Relaxed structures: Sn(100) on MoC(10−11) (tungsten carbide structure)

The metal film is strained to fit the substrate, and the learned potential PET-MAD placed it. DFT then relaxed the substrate's upper half and the film's two nearest planes, with the rest of the film rigid.

The strained film alone (24 Sn atoms), relaxed in r2SCAN+rVV10:
24
Lattice="-5.0894 2.7121 0 -4.9606 -8.1363 0 0 0 29.9592" pbc="T T F"
Sn -5.726 -5.805 15.511
Sn -7.68 -3.391 15.503
Sn -4.088 -3.094 15.501
Sn -6.047 -0.692 15.497
Sn -2.424 -0.402 15.483
Sn -4.374 2.011 15.479
Sn -5.765 -5.825 18.444
Sn -4.097 -3.12 18.45
Sn -2.441 -0.406 18.448
Sn -4.368 2.029 18.43
Sn -7.697 -3.394 18.453
Sn -6.021 -0.675 18.453
Sn -6.061 -6.299 21.425
Sn -9.019 -5.621 21.425
Sn -4.407 -3.587 21.425
Sn -7.366 -2.909 21.425
Sn -2.754 -0.874 21.425
Sn -5.712 -0.196 21.425
Sn -5.648 -5.621 24.358
Sn -7.779 -3.587 24.358
Sn -3.994 -2.908 24.358
Sn -6.125 -0.874 24.358
Sn -2.341 -0.196 24.358
Sn -4.472 1.838 24.358

The substrate's slab alone (25 C and 25 Mo atoms), relaxed in r2SCAN+rVV10:
50
Lattice="-5.0894 2.7121 0 -4.9606 -8.1363 0 0 0 29.9592" pbc="T T F"
C -9.046 -5.038 5.5
C -5 -5.038 5.5
C -6.044 -2.326 5.5
C -1.998 -2.326 5.5
C -3.042 0.386 5.5
Mo -5.835 -6.916 5.747
Mo -6.878 -4.204 5.747
Mo -2.832 -4.204 5.747
Mo -3.876 -1.492 5.747
Mo -4.92 1.22 5.747
C -6.828 -5.742 7.317
C -7.872 -3.029 7.317
C -3.826 -3.029 7.317
C -4.869 -0.317 7.317
C -0.824 -0.317 7.317
Mo -8.872 -4.971 7.6
Mo -4.826 -4.971 7.6
Mo -5.87 -2.259 7.6
Mo -1.824 -2.259 7.6
Mo -2.868 0.453 7.6
C -4.767 -6.505 9.179
C -5.811 -3.793 9.179
C -6.855 -1.081 9.179
C -2.809 -1.081 9.179
C -3.853 1.631 9.179
Mo -6.771 -5.719 9.493
Mo -7.815 -3.007 9.493
Mo -3.769 -3.007 9.493
Mo -4.813 -0.295 9.493
Mo -0.767 -0.295 9.493
C -7.762 -4.544 11.086
C -3.717 -4.544 11.086
C -4.76 -1.832 11.086
C -5.804 0.88 11.086
C -1.758 0.88 11.086
Mo -4.703 -6.48 11.363
Mo -5.747 -3.768 11.363
Mo -6.79 -1.056 11.363
Mo -2.745 -1.056 11.363
Mo -3.788 1.656 11.363
C -9.739 -5.304 12.938
C -5.693 -5.304 12.938
C -6.737 -2.592 12.938
C -2.691 -2.592 12.938
C -3.734 0.12 12.938
Mo -6.644 -7.227 13.157
Mo -7.688 -4.515 13.157
Mo -3.642 -4.515 13.157
Mo -4.686 -1.803 13.157
Mo -5.729 0.909 13.157

The strained film alone (24 Sn atoms), relaxed in r2SCAN+rVV10:
24
Lattice="-5.0894 2.7121 0 -4.9606 -8.1363 0 0 0 29.9592" pbc="T T F"
Sn -5.735 -5.835 15.285
Sn -8.746 -5.391 15.291
Sn -4.081 -3.123 15.285
Sn -7.092 -2.679 15.291
Sn -2.428 -0.41 15.285
Sn -5.439 0.033 15.291
Sn -9.059 -5.796 18.2
Sn -5.408 -5.419 18.195
Sn -7.406 -3.084 18.2
Sn -3.755 -2.707 18.195
Sn -5.752 -0.372 18.2
Sn -2.101 0.006 18.195
Sn -5.755 -5.946 21.17
Sn -8.713 -5.268 21.17
Sn -4.101 -3.234 21.17
Sn -7.06 -2.556 21.17
Sn -2.448 -0.522 21.17
Sn -5.406 0.156 21.17
Sn -5.342 -5.268 24.104
Sn -7.473 -3.234 24.104
Sn -3.688 -2.556 24.104
Sn -5.819 -0.522 24.104
Sn -2.035 0.156 24.104
Sn -4.166 2.19 24.104
